Relaxed crystal structures

Sn2Se3 (P-3m1), relaxed in rev-vdW-DF2:
{"group": "P-3m1", "cell": {"a": 4.025, "c": 9.389}, "sites": [["Sn", "2d", "1/3", "2/3", 0.1953], ["Se", "1a", 0, 0, 0], ["Se", "2d", "1/3", "2/3", 0.6437]]}

Sn2S3 (P-3m1), relaxed in rev-vdW-DF2:
{"group": "P-3m1", "cell": {"a": 3.886, "c": 8.957}, "sites": [["Sn", "2d", "1/3", "2/3", 0.192], ["S", "1a", 0, 0, 0], ["S", "2d", "1/3", "2/3", 0.6549]]}

Pb2Se3 (P-3m1), relaxed in rev-vdW-DF2:
{"group": "P-3m1", "cell": {"a": 4.169, "c": 9.317}, "sites": [["Pb", "2d", "1/3", "2/3", 0.2066], ["Se", "1a", 0, 0, 0], ["Se", "2d", "1/3", "2/3", 0.6204]]}

Pb2Se3 (C2/m), no spin, relaxed in rev-vdW-DF2:
{"group": "C2/m", "cell": {"a": 6.958, "b": 5.25, "c": 8.337, "beta": 106.2}, "sites": [["Pb", "4i", 0.7072, 0, 0.2095], ["Se", "2a", 0, 0, 0], ["Se", "4i", 0.3583, 0, 0.3749]]}

Ge2Se3 (P-3m1), relaxed in rev-vdW-DF2:
{"group": "P-3m1", "cell": {"a": 3.756, "c": 9.118}, "sites": [["Ge", "2d", "1/3", "2/3", 0.1911], ["Se", "1a", 0, 0, 0], ["Se", "2d", "1/3", "2/3", 0.6516]]}

Sn2Te3 (P-3m1), relaxed in rev-vdW-DF2:
{"group": "P-3m1", "cell": {"a": 4.268, "c": 10.118}, "sites": [["Sn", "2d", "1/3", "2/3", 0.1957], ["Te", "1a", 0, 0, 0], ["Te", "2d", "1/3", "2/3", 0.6358]]}
